Relaxed point defects in Ge8Se7S (P-1)

Each is one defect in a periodic cell, named by the atoms that it adds and removes. Nearby atoms may have rearranged, and its site needn't be the most stable one. Unless it was free, the lattice is the bulk crystal's, which may come from another functional.

Bi in place of one Ge atom (BiGe47S6Se42, atomic moments summing to 0.5 μB), relaxed in HSE06:
96
Lattice="-0.8652 -5.871 10.9001 -1.4199 9.7023 10.9133 -12.9296 -7.7622 0.0018" pbc="T T T"
Bi -7.507 -4.006 1.146
Ge -4.257 -1.943 1.34
Ge -10.903 -5.884 1.355
Ge -1.051 0.047 1.362
Se -10.489 -6.361 3.843
Se -4.023 -2.5 3.826
Se -0.782 -0.54 3.849
Se -7.208 -4.468 4.003
Ge -10.319 -2.952 4.11
Ge -7.106 -1.009 4.13
Ge -3.883 0.941 4.131
Ge -0.618 2.837 4.066
Ge -12.276 -10.662 6.809
Ge -9.065 -8.657 6.83
Ge -5.795 -6.767 6.811
Ge -2.564 -4.85 6.804
Ge -11.359 -4.83 6.814
Ge -8.126 -2.901 6.813
Ge -1.666 0.99 6.812
Ge -4.939 -0.917 6.874
Se -12.097 -7.26 7.075
Se -8.874 -5.337 7.095
Se -5.642 -3.363 7.116
Se -11.234 -1.41 7.093
Se -2.438 -1.422 7.092
Se -7.965 0.478 7.058
Se -4.736 2.443 7.064
Se -1.527 4.425 7.099
S -9.361 -8.195 9.22
S -14.035 -0.407 9.236
S -5.227 -0.43 9.238
Se -12.539 -10.196 9.308
Se -6.103 -6.33 9.313
Se -2.857 -4.367 9.309
Se -11.669 -4.344 9.315
Se -8.421 -2.417 9.333
Se -10.767 1.455 9.302
Se -1.975 1.458 9.309
Se -7.542 3.426 9.26
Se -4.3 5.361 9.319
Ge -11.744 -7.766 9.564
Ge -8.62 -5.893 9.573
Ge -5.364 -3.895 9.604
Ge -10.909 -1.914 9.592
Ge -2.109 -1.939 9.576
Ge -7.606 0.004 9.561
Ge -4.497 1.871 9.565
Ge -1.241 3.892 9.587
Ge -13.989 -7.808 12.222
Ge -10.713 -5.8 12.234
Ge -7.61 -3.918 12.223
Ge -13.091 -2.004 12.24
Ge -4.299 -2.002 12.241
Ge -9.847 -0.042 12.21
Ge -3.502 3.858 12.25
Ge -6.593 1.972 12.282
Se -11.013 -9.309 12.471
Se -7.616 -7.263 12.492
Se -13.233 -5.383 12.507
Se -4.42 -5.388 12.527
Se -6.79 -1.498 12.5
Se -12.343 0.427 12.508
Se -3.557 0.429 12.517
Se -2.661 6.263 12.508
S -9.987 -3.498 12.57
S -1.187 -3.53 12.597
Se -9.103 2.423 12.551
S -5.894 4.284 12.624
Se -13.675 -8.358 14.712
Se -10.458 -6.39 14.732
Se -7.246 -4.446 14.746
Se -12.769 -2.508 14.725
Se -3.979 -2.517 14.73
Se -9.565 -0.577 14.705
Se -3.121 3.341 14.74
Se -6.339 1.404 14.775
Ge -10.267 -3.027 14.941
Ge -13.552 -4.916 15.003
Ge -7.079 -1.044 15.001
Ge -12.64 0.909 15.02
Ge -3.846 0.912 15.027
Ge -6.143 4.744 15.028
Ge -2.953 6.734 15.01
Ge -9.409 2.836 15.071
Ge -8.089 -2.964 17.639
Ge -11.324 -4.875 17.7
Ge -4.881 -0.99 17.718
Ge -14.599 -6.763 17.768
Se -7.989 0.506 17.948
Se -14.418 -3.398 17.972
Se -11.194 -1.405 17.957
Se -4.718 2.423 17.986
Ge -10.905 -1.979 20.403
Ge -7.66 -0.017 20.401
Ge -14.157 -3.982 20.464
Ge -4.346 1.919 20.476

Bi in place of one Ge atom (BiGe47S6Se42, charge -2, atomic moments summing to 0.5 μB), relaxed in HSE06:
96
Lattice="-0.8652 -5.871 10.9001 -1.4199 9.7023 10.9133 -12.9296 -7.7622 0.0018" pbc="T T T"
Bi -7.385 -4.201 1.023
Ge -4.368 -1.945 1.336
Ge -10.863 -5.834 1.357
Ge -1.067 0.05 1.364
Se -4.046 -2.481 3.823
Se -0.793 -0.53 3.844
Se -10.486 -6.344 3.85
Se -7.237 -4.424 4.107
Ge -10.278 -2.976 4.069
Ge -7.097 -0.999 4.108
Ge -3.899 0.956 4.134
Ge -0.612 2.833 4.059
Ge -7.963 -6.822 4.212
Ge -9.085 -8.624 6.746
Ge -8.095 -2.945 6.749
Ge -12.252 -10.667 6.785
Ge -5.822 -6.756 6.804
Ge -2.547 -4.869 6.819
Ge -11.344 -4.829 6.811
Ge -1.673 0.997 6.811
Ge -4.957 -0.916 6.894
Se -12.111 -7.27 7.072
Se -8.867 -5.363 7.13
Se -11.223 -1.432 7.09
Se -2.442 -1.415 7.096
Se -7.97 0.48 7.07
Se -4.759 2.462 7.071
Se -1.539 4.425 7.099
Se -5.616 -3.373 7.16
S -9.355 -8.183 9.171
S -14.028 -0.422 9.226
S -5.232 -0.408 9.249
Se -7.579 3.499 9.238
Se -12.522 -10.199 9.287
Se -6.107 -6.35 9.33
Se -2.844 -4.367 9.322
Se -11.67 -4.336 9.298
Se -8.414 -2.411 9.319
Se -10.733 1.392 9.319
Se -1.99 1.472 9.301
Se -4.296 5.356 9.345
Ge -11.715 -7.761 9.56
Ge -8.628 -5.893 9.621
Ge -5.364 -3.912 9.647
Ge -10.885 -1.885 9.603
Ge -2.087 -1.939 9.573
Ge -7.63 0.007 9.58
Ge -4.515 1.896 9.565
Ge -1.242 3.905 9.586
Ge -13.973 -7.84 12.234
Ge -10.696 -5.843 12.244
Ge -7.609 -3.956 12.23
Ge -13.099 -2.012 12.241
Ge -4.317 -2.006 12.245
Ge -9.832 -0.036 12.168
Ge -6.596 1.968 12.276
Ge -3.542 3.846 12.263
Se -10.948 -9.292 12.458
Se -7.693 -7.275 12.503
Se -13.233 -5.407 12.508
Se -4.443 -5.386 12.54
Se -6.794 -1.502 12.516
Se -12.345 0.418 12.501
Se -3.555 0.42 12.536
Se -2.675 6.253 12.519
S -9.984 -3.538 12.577
S -1.184 -3.531 12.6
Se -9.098 2.437 12.56
S -5.919 4.278 12.662
Se -13.659 -8.373 14.716
Se -10.46 -6.394 14.744
Se -12.771 -2.518 14.718
Se -3.978 -2.507 14.731
Se -9.569 -0.581 14.657
Se -3.114 3.338 14.744
Se -7.249 -4.4 14.755
Se -6.354 1.427 14.767
Ge -13.541 -4.932 14.992
Ge -10.256 -3.033 14.957
Ge -7.098 -1.039 15.021
Ge -12.635 0.924 15.009
Ge -3.869 0.914 15.029
Ge -2.984 6.745 15.005
Ge -6.204 4.766 15.095
Ge -8.125 -2.95 17.632
Ge -11.326 -4.884 17.723
Ge -14.58 -6.773 17.763
Ge -4.901 -0.968 17.757
Se -11.189 -1.379 17.9
Se -8.026 0.526 17.87
Se -14.393 -3.416 17.985
Se -4.725 2.412 17.993
Ge -10.939 -1.92 20.423
Ge -7.722 0.073 20.4
Ge -14.106 -4.009 20.473
Ge -4.341 1.897 20.481

Bi in place of one Ge atom (BiGe47S6Se42, charge -1), relaxed in HSE06:
96
Lattice="-0.8652 -5.871 10.9001 -1.4199 9.7023 10.9133 -12.9296 -7.7622 0.0018" pbc="T T T"
Bi -7.469 -4.085 1.071
Ge -4.282 -1.95 1.34
Ge -10.893 -5.886 1.356
Ge -1.056 0.042 1.359
Se -10.486 -6.353 3.849
Se -4.034 -2.481 3.834
Se -0.786 -0.537 3.848
Se -7.224 -4.446 4.121
Ge -10.293 -2.979 4.084
Ge -7.089 -1.043 4.106
Ge -3.893 0.942 4.138
Ge -0.618 2.835 4.064
Ge -7.971 -6.84 4.184
Ge -12.264 -10.661 6.802
Ge -9.074 -8.64 6.775
Ge -5.808 -6.764 6.809
Ge -2.558 -4.857 6.809
Ge -11.345 -4.821 6.826
Ge -8.103 -2.927 6.774
Ge -1.676 1 6.811
Ge -4.944 -0.921 6.885
Se -12.11 -7.252 7.071
Se -8.869 -5.352 7.125
Se -5.621 -3.373 7.14
Se -11.227 -1.43 7.086
Se -2.435 -1.417 7.089
Se -7.961 0.466 7.058
Se -4.743 2.451 7.064
Se -1.523 4.425 7.088
S -9.359 -8.179 9.182
S -14.033 -0.408 9.233
S -5.232 -0.418 9.242
Se -7.563 3.465 9.247
Se -12.534 -10.195 9.299
Se -6.107 -6.338 9.322
Se -2.85 -4.365 9.315
Se -11.679 -4.325 9.316
Se -8.41 -2.407 9.333
Se -10.752 1.442 9.3
Se -1.978 1.471 9.307
Se -4.301 5.359 9.326
Ge -11.726 -7.757 9.557
Ge -8.63 -5.892 9.598
Ge -5.365 -3.906 9.629
Ge -10.887 -1.891 9.602
Ge -2.1 -1.936 9.573
Ge -7.619 0.014 9.566
Ge -4.503 1.885 9.567
Ge -1.255 3.911 9.583
Ge -13.982 -7.825 12.22
Ge -10.7 -5.816 12.224
Ge -7.601 -3.931 12.216
Ge -13.089 -2.013 12.24
Ge -4.311 -2.004 12.246
Ge -9.838 -0.034 12.19
Ge -6.602 1.988 12.28
Ge -3.538 3.86 12.259
Se -10.978 -9.328 12.454
Se -7.638 -7.301 12.48
Se -13.228 -5.399 12.507
Se -4.425 -5.393 12.535
Se -6.797 -1.496 12.51
Se -12.339 0.416 12.503
Se -3.553 0.423 12.532
Se -2.663 6.257 12.517
S -9.981 -3.512 12.565
S -1.186 -3.538 12.599
Se -9.101 2.451 12.563
S -5.917 4.294 12.652
Se -13.661 -8.371 14.707
Se -10.442 -6.414 14.718
Se -12.767 -2.511 14.724
Se -3.982 -2.512 14.735
Se -9.57 -0.586 14.687
Se -3.112 3.345 14.743
Se -7.252 -4.457 14.755
Se -6.353 1.423 14.784
Ge -10.258 -3.04 14.938
Ge -13.542 -4.924 14.999
Ge -7.087 -1.034 15.013
Ge -12.634 0.915 15.014
Ge -3.864 0.923 15.034
Ge -2.97 6.741 15.013
Ge -6.182 4.761 15.082
Ge -8.101 -2.964 17.626
Ge -11.319 -4.889 17.712
Ge -4.886 -0.981 17.737
Ge -14.585 -6.765 17.767
Se -11.185 -1.391 17.925
Se -8.007 0.501 17.905
Se -14.405 -3.401 17.97
Se -4.721 2.419 17.985
Ge -10.914 -1.933 20.403
Ge -7.701 0.028 20.388
Ge -14.134 -3.989 20.463
Ge -4.346 1.908 20.476

Bi in place of one Ge atom (BiGe47S6Se42, charge -3), relaxed in HSE06:
96
Lattice="-0.8652 -5.871 10.9001 -1.4199 9.7023 10.9133 -12.9296 -7.7622 0.0018" pbc="T T T"
Bi -7.363 -4.27 0.978
Ge -10.821 -5.792 1.345
Ge -4.449 -1.947 1.325
Ge -1.066 0.058 1.352
Se -10.474 -6.335 3.837
Se -4.063 -2.487 3.806
Se -0.795 -0.526 3.833
Ge -0.601 2.836 4.041
Se -7.238 -4.417 4.067
Ge -10.252 -2.958 4.052
Ge -7.094 -0.935 4.111
Ge -3.907 0.973 4.11
Ge -7.951 -6.821 4.209
Ge -9.091 -8.607 6.707
Ge -8.101 -2.94 6.729
Ge -12.241 -10.668 6.762
Ge -5.838 -6.75 6.79
Ge -11.341 -4.842 6.784
Ge -1.667 0.992 6.795
Ge -4.97 -0.905 6.889
Se -12.108 -7.287 7.055
Se -8.856 -5.364 7.105
Se -5.621 -3.366 7.149
Se -11.225 -1.424 7.078
Se -2.453 -1.414 7.084
Se -7.975 0.505 7.07
Se -4.777 2.48 7.068
Se -1.549 4.431 7.092
S -9.35 -8.18 9.151
S -14.03 -0.431 9.222
S -5.245 -0.398 9.245
Se -7.595 3.542 9.231
Se -12.521 -10.193 9.273
Se -6.115 -6.35 9.327
Se -11.665 -4.351 9.267
Se -2.847 -4.357 9.318
Se -8.419 -2.407 9.303
Se -10.722 1.334 9.341
Se -1.996 1.478 9.285
Se -4.298 5.359 9.358
Ge -11.706 -7.76 9.553
Ge -8.629 -5.88 9.616
Ge -5.371 -3.905 9.642
Ge -10.888 -1.868 9.597
Ge -2.085 -1.927 9.564
Ge -7.655 0.012 9.586
Ge -4.523 1.903 9.558
Ge -1.227 3.905 9.575
Ge -9.814 -0.06 12.144
Ge -13.956 -7.855 12.239
Ge -7.605 -3.984 12.232
Ge -13.099 -2.018 12.227
Ge -4.315 -2.011 12.227
Ge -3.545 3.825 12.249
Ge -10.685 -5.861 12.252
Ge -6.579 1.925 12.264
Se -10.946 -9.25 12.449
Se -7.728 -7.197 12.531
Se -13.231 -5.416 12.496
Se -4.445 -5.385 12.526
Se -6.782 -1.506 12.501
Se -12.339 0.409 12.486
Se -3.544 0.414 12.526
Se -9.083 2.4 12.536
Se -2.679 6.243 12.501
S -9.977 -3.559 12.578
S -1.167 -3.527 12.587
S -5.918 4.248 12.646
Se -9.569 -0.59 14.634
Se -13.649 -8.367 14.724
Se -12.775 -2.514 14.709
Se -3.966 -2.499 14.722
Se -3.112 3.335 14.736
Se -10.469 -6.363 14.764
Se -7.252 -4.325 14.76
Se -6.353 1.425 14.753
Ge -13.536 -4.931 14.978
Ge -10.257 -3.035 14.968
Ge -7.104 -1.054 15.016
Ge -12.629 0.933 14.988
Ge -3.872 0.909 15.017
Ge -2.997 6.746 14.981
Ge -6.211 4.763 15.079
Ge -8.149 -2.923 17.636
Ge -11.331 -4.868 17.733
Ge -3.955 4.825 17.733
Ge -14.582 -6.768 17.757
Ge -4.912 -0.952 17.768
Se -8.04 0.547 17.819
Se -11.191 -1.36 17.864
Se -14.382 -3.427 17.989
Se -4.731 2.411 17.99
Ge -7.735 0.132 20.41
Ge -14.086 -4.027 20.48
Ge -10.969 -1.92 20.451
Ge -4.342 1.897 20.48

Sn in place of one Ge atom (Ge47S6Se42Sn, charge +2), relaxed in r2SCAN+rVV10:
96
Lattice="-0.8652 -5.871 10.9001 -1.4199 9.7023 10.9133 -12.9296 -7.7622 0.0018" pbc="T T T"
Ge -4.359 -2.022 1.345
Ge -10.832 -5.875 1.354
Ge -7.492 -3.925 1.364
Ge -1.013 0.016 1.36
Se -10.459 -6.364 3.852
Se -7.287 -4.399 3.892
Se -4.019 -2.455 3.876
Se -0.813 -0.551 3.862
Ge -10.272 -2.993 4.135
Ge -7.105 -1.022 4.115
Ge -3.867 0.879 4.051
Ge -0.552 2.757 4.071
Ge -4.964 -4.618 4.896
Sn -4.949 -0.727 6.635
Ge -12.318 -10.611 6.79
Ge -9.126 -8.64 6.843
Ge -5.823 -6.761 6.847
Ge -11.403 -4.804 6.844
Ge -2.575 -4.796 6.814
Ge -8.262 -2.881 6.841
Ge -1.675 1.01 6.828
Se -8.921 -5.313 7.128
Se -5.73 -3.352 7.118
Se -11.271 -1.37 7.102
Se -2.362 -1.405 7.123
Se -8.049 0.588 7.053
Se -1.559 4.487 7.061
Se -12.148 -7.222 7.167
Se -4.86 2.645 7.208
S -9.349 -8.216 9.249
S -14.064 -0.358 9.225
Se -7.685 3.506 9.238
Se -4.315 5.528 9.235
Se -12.562 -10.213 9.327
Se -6.1 -6.374 9.346
Se -2.842 -4.366 9.328
Se -11.716 -4.29 9.339
Se -8.429 -2.335 9.331
Se -10.838 1.541 9.292
S -5.325 -0.22 9.385
Se -2.045 1.586 9.419
Ge -4.443 1.865 9.459
Ge -8.642 -5.91 9.627
Ge -10.946 -1.86 9.603
Ge -2.116 -1.922 9.625
Ge -7.788 0.149 9.558
Ge -1.254 4.083 9.558
Ge -11.721 -7.818 9.663
Ge -5.316 -3.987 9.704
S -5.154 3.1 11.257
Ge -2.867 3.644 12.144
Ge -13.113 -1.933 12.209
Ge -9.908 0.009 12.199
Ge -6.713 1.339 12.155
Ge -13.864 -7.943 12.298
Ge -10.652 -5.862 12.307
Ge -7.595 -4.005 12.304
Ge -4.23 -2.142 12.307
Se -10.855 -9.326 12.509
Se -7.698 -7.339 12.51
Se -4.443 -5.455 12.467
Se -6.734 -1.62 12.534
Se -3.452 0.27 12.525
Se -12.392 0.485 12.511
Se -9.061 2.416 12.486
Se -2.705 6.23 12.462
Se -13.159 -5.49 12.553
S -9.958 -3.542 12.582
S -1.162 -3.541 12.587
Se -6.268 1.444 14.648
Se -3.178 3.316 14.64
Se -12.787 -2.492 14.691
Se -9.571 -0.552 14.684
Se -13.636 -8.419 14.775
Se -10.441 -6.403 14.806
Se -7.227 -4.455 14.79
Se -3.938 -2.592 14.79
Ge -10.287 -2.998 14.93
Ge -13.581 -4.893 15.034
Ge -7.079 -0.993 15.011
Ge -12.653 0.921 15.032
Ge -3.804 0.864 14.973
Ge -9.373 2.836 14.995
Ge -2.95 6.69 14.975
Ge -11.425 -4.823 17.691
Ge -8.274 -2.824 17.679
Ge -4.883 -0.802 17.677
Ge -14.616 -6.703 17.751
Se -14.458 -3.359 17.92
Se -8.024 0.535 17.919
Se -4.736 2.482 17.93
Se -11.248 -1.389 17.957
Ge -14.21 -3.932 20.445
Ge -7.714 0.058 20.407
Ge -4.369 2.033 20.436
Ge -11.021 -1.876 20.458

Sn in place of one Ge atom (Ge95S12Se84Sn), relaxed in r2SCAN+rVV10:
192
Lattice="-12.0643 -1.8912 -10.8983 -8.25 -15.557 -0.0076 -10.2244 9.7186 10.9189" pbc="T T T"
Ge -18.288 -15.519 -9.568
Ge -17.237 -9.619 -9.563
Ge -14.112 -7.744 -9.566
Ge -13.124 -1.842 -9.556
Se -17.53 -13.093 -9.326
Se -13.296 -5.316 -9.31
S -20.658 -15.094 -9.227
S -16.495 -7.317 -9.237
Se -17.882 -16.018 -7.068
Se -23.428 -14.094 -7.083
Se -20.225 -12.152 -7.073
Se -16.976 -10.188 -7.066
Se -13.748 -8.22 -7.057
Se -19.288 -6.318 -7.083
Se -16.079 -4.39 -7.081
Se -12.855 -2.4 -7.053
Ge -16.791 -6.841 -6.863
Ge -20.933 -14.605 -6.85
Ge -17.727 -12.627 -6.821
Ge -14.477 -10.663 -6.803
Ge -20.058 -8.735 -6.803
Ge -13.585 -4.843 -6.807
Ge -10.364 -2.893 -6.786
Ge -15.943 -0.954 -6.793
Ge -15.534 -12.582 -4.093
Ge -17.868 -8.68 -4.098
Ge -9.067 -8.694 -4.102
Ge -23.438 -6.739 -4.117
Ge -14.638 -6.744 -4.107
Ge -20.207 -4.787 -4.089
Ge -11.411 -4.799 -4.083
Ge -13.743 -0.898 -4.093
Ge -4.94 -0.915 -4.094
Ge -19.32 1.047 -4.096
Ge -10.513 1.033 -4.102
Ge -16.093 2.998 -4.074
Ge -21.136 -10.576 -4.035
Ge -12.332 -10.594 -4.041
Ge -17.009 -2.799 -4.032
Ge -8.207 -2.815 -4.035
Se -13.043 -13.043 -3.808
Se -18.639 -11.095 -3.814
Se -9.835 -11.11 -3.819
Se -24.175 -9.169 -3.827
Se -15.371 -9.179 -3.835
Se -20.946 -7.226 -3.839
Se -12.145 -7.239 -3.835
Se -17.719 -5.251 -3.808
Se -8.92 -5.265 -3.809
Se -14.514 -3.315 -3.808
Se -5.71 -3.331 -3.814
Se -20.05 -1.388 -3.822
Se -11.247 -1.4 -3.829
Se -8.022 0.536 -3.828
Se -16.828 0.557 -3.83
Se -13.603 2.533 -3.798
S -21.427 -10.096 -1.659
S -12.625 -10.113 -1.666
S -17.299 -2.315 -1.656
S -8.498 -2.335 -1.659
Se -10.253 -14.047 -1.601
Se -15.826 -12.096 -1.588
Se -26.977 -8.213 -1.596
Se -18.172 -8.21 -1.596
Se -9.368 -8.226 -1.599
Se -14.934 -6.253 -1.594
Se -6.13 -6.267 -1.602
Se -23.736 -6.242 -1.605
Se -20.489 -4.307 -1.584
Se -11.701 -4.315 -1.582
Se -22.849 -0.419 -1.592
Se -14.046 -0.432 -1.59
Se -5.243 -0.446 -1.593
Se -19.616 1.538 -1.585
Se -10.813 1.528 -1.59
Se -16.384 3.479 -1.571
Ge -12.753 -13.563 -1.312
Ge -18.32 -11.593 -1.317
Ge -9.514 -11.611 -1.323
Ge -23.805 -9.658 -1.322
Ge -15.003 -9.674 -1.334
Ge -20.69 -7.791 -1.333
Ge -11.886 -7.809 -1.333
Ge -26.242 -5.779 -1.341
Ge -17.433 -5.77 -1.31
Ge -8.629 -5.786 -1.313
Ge -22.978 -3.808 -1.346
Ge -14.196 -3.816 -1.31
Ge -5.39 -3.832 -1.317
Ge -19.675 -1.879 -1.318
Ge -10.876 -1.894 -1.327
Ge -16.564 -0.009 -1.327
Ge -7.763 -0.03 -1.326
Ge -22.115 2.022 -1.303
Ge -13.312 2.009 -1.302
Ge -18.879 3.974 -1.3
Sn -25.115 -3.946 1.152
Ge -11.676 -11.697 1.317
Ge -8.442 -9.755 1.322
Ge -17.236 -9.734 1.317
Ge -13.981 -7.717 1.341
Ge -19.663 -5.835 1.347
Ge -10.863 -5.849 1.331
Ge -16.348 -3.912 1.325
Ge -7.54 -3.927 1.317
Ge -13.108 -1.958 1.318
Ge -4.308 -1.974 1.322
Ge -21.901 -1.9 1.336
Ge -9.855 0.063 1.344
Ge -15.54 1.947 1.347
Ge -6.742 1.932 1.337
Ge -21.031 3.896 1.34
Ge -12.223 3.868 1.329
Ge -17.792 5.825 1.341
Ge -22.778 -7.708 1.359
Ge -18.648 0.086 1.354
Se -14.171 -11.201 1.587
Se -19.735 -9.253 1.605
Se -10.944 -9.261 1.601
Se -25.3 -7.294 1.626
Se -16.5 -7.294 1.604
Se -7.694 -7.315 1.595
Se -18.842 -3.412 1.597
Se -10.035 -3.427 1.587
Se -15.607 -1.475 1.608
Se -6.806 -1.49 1.602
Se -24.374 -1.346 1.605
Se -21.156 0.525 1.623
Se -12.373 0.483 1.608
Se -3.575 0.468 1.604
Se -14.717 4.368 1.603
Se -20.285 6.328 1.62
S -22.042 -5.402 1.691
S -13.242 -5.411 1.666
S -17.915 2.389 1.682
S -9.12 2.368 1.673
Se -16.945 -10.258 3.814
Se -13.727 -8.28 3.845
Se -19.29 -6.329 3.848
Se -10.491 -6.343 3.833
Se -16.027 -4.413 3.821
Se -21.621 -2.457 3.829
Se -12.816 -2.482 3.814
Se -9.594 -0.506 3.846
Se -6.373 1.437 3.84
Se -15.169 1.451 3.848
Se -20.703 3.396 3.837
Se -11.906 3.367 3.827
Se -17.497 5.309 3.836
Se -22.52 -8.268 3.858
Se -24.823 -4.408 3.874
Se -18.392 -0.49 3.856
Ge -13.53 -4.931 4.039
Ge -9.409 2.85 4.047
Ge -14.454 -10.722 4.091
Ge -20.026 -8.762 4.119
Ge -11.233 -8.774 4.112
Ge -25.608 -6.81 4.136
Ge -16.796 -6.831 4.107
Ge -22.334 -4.912 4.075
Ge -19.134 -2.929 4.1
Ge -10.325 -2.948 4.088
Ge -15.901 -0.985 4.12
Ge -7.102 -0.998 4.113
Ge -12.673 0.95 4.109
Ge -21.479 0.986 4.127
Ge -18.21 2.862 4.059
Ge -15.006 4.847 4.106
Ge -14.608 -6.783 6.799
Ge -20.182 -4.821 6.805
Ge -16.962 -2.878 6.815
Ge -10.477 1.013 6.803
Ge -16.057 2.957 6.807
Ge -12.833 4.904 6.826
Ge -13.752 -0.888 6.874
Ge -9.627 6.889 6.877
Se -17.69 -5.319 7.072
Se -14.466 -3.34 7.076
Se -11.254 -1.407 7.069
Se -16.793 0.523 7.079
Se -13.565 2.462 7.074
Se -10.343 4.44 7.1
Se -7.131 6.361 7.098
Se -12.666 8.302 7.086
Se -17.244 -2.393 9.317
S -14.045 -0.402 9.253
Se -13.12 5.387 9.329
S -9.921 7.365 9.252
Ge -17.431 -5.892 9.576
Ge -16.432 0.032 9.582
Ge -13.301 1.906 9.578
Ge -12.3 7.808 9.588

Sn in place of one Ge atom (Ge47S6Se42Sn), relaxed in HSE06:
96
Lattice="-0.8652 -5.871 10.9001 -1.4199 9.7023 10.9133 -12.9296 -7.7622 0.0018" pbc="T T T"
Sn -7.505 -3.98 1.166
Ge -10.9 -5.832 1.347
Ge -4.283 -1.927 1.335
Ge -1.046 0.058 1.359
Se -10.5 -6.349 3.834
Se -4.017 -2.496 3.815
Se -0.788 -0.525 3.846
Se -7.207 -4.459 3.873
Ge -10.346 -2.945 4.082
Ge -7.096 -0.984 4.098
Ge -3.874 0.953 4.111
Ge -0.62 2.847 4.06
Ge -12.27 -10.677 6.813
Ge -5.788 -6.785 6.802
Ge -2.558 -4.855 6.801
Ge -11.37 -4.843 6.801
Ge -8.132 -2.901 6.819
Ge -1.67 0.987 6.813
Ge -9.063 -8.688 6.865
Ge -4.937 -0.911 6.866
Se -12.102 -7.274 7.072
Se -8.878 -5.334 7.071
Se -5.643 -3.356 7.107
Se -11.239 -1.42 7.091
Se -2.44 -1.425 7.092
Se -7.975 0.503 7.074
Se -4.747 2.45 7.073
Se -1.522 4.415 7.1
S -9.361 -8.2 9.233
S -14.034 -0.414 9.23
S -5.232 -0.425 9.229
Se -12.554 -10.189 9.304
Se -6.1 -6.321 9.293
Se -11.665 -4.355 9.303
Se -2.861 -4.364 9.302
Se -8.429 -2.411 9.311
Se -10.782 1.448 9.298
Se -1.98 1.456 9.303
Se -7.54 3.431 9.299
Se -4.285 5.361 9.314
Ge -11.747 -7.77 9.563
Ge -8.616 -5.895 9.56
Ge -5.361 -3.889 9.592
Ge -10.925 -1.925 9.578
Ge -2.121 -1.935 9.575
Ge -7.61 0.006 9.566
Ge -4.497 1.873 9.565
Ge -1.235 3.887 9.587
Ge -13.979 -7.824 12.24
Ge -13.092 -2 12.244
Ge -4.288 -2.001 12.24
Ge -9.846 -0.065 12.236
Ge -10.711 -5.813 12.252
Ge -7.595 -3.933 12.256
Ge -6.585 1.963 12.272
Ge -3.472 3.839 12.257
Se -11.024 -9.281 12.487
Se -7.623 -7.252 12.498
Se -13.228 -5.391 12.512
Se -4.413 -5.379 12.52
Se -6.783 -1.504 12.506
Se -12.345 0.426 12.515
Se -3.556 0.426 12.519
Se -9.106 2.369 12.533
Se -2.658 6.256 12.511
S -9.977 -3.513 12.585
S -1.2 -3.516 12.597
S -5.851 4.268 12.608
Se -13.706 -8.338 14.732
Se -10.46 -6.383 14.742
Se -12.768 -2.512 14.726
Se -3.98 -2.504 14.731
Se -9.565 -0.586 14.72
Se -3.101 3.341 14.748
Se -7.235 -4.414 14.757
Se -6.338 1.402 14.761
Ge -10.272 -3.032 14.948
Ge -13.538 -4.925 15.001
Ge -7.074 -1.037 14.995
Ge -12.647 0.924 15.014
Ge -3.842 0.914 15.017
Ge -9.422 2.845 15.029
Ge -6.136 4.748 14.981
Ge -2.948 6.744 15.002
Ge -11.337 -4.88 17.707
Ge -8.104 -2.938 17.7
Ge -4.872 -0.989 17.721
Ge -14.602 -6.772 17.766
Se -14.418 -3.41 17.976
Se -11.195 -1.435 17.994
Se -7.985 0.499 17.981
Se -4.714 2.418 17.985
Ge -14.163 -3.989 20.469
Ge -10.915 -1.995 20.462
Ge -7.64 -0.014 20.451
Ge -4.342 1.913 20.475
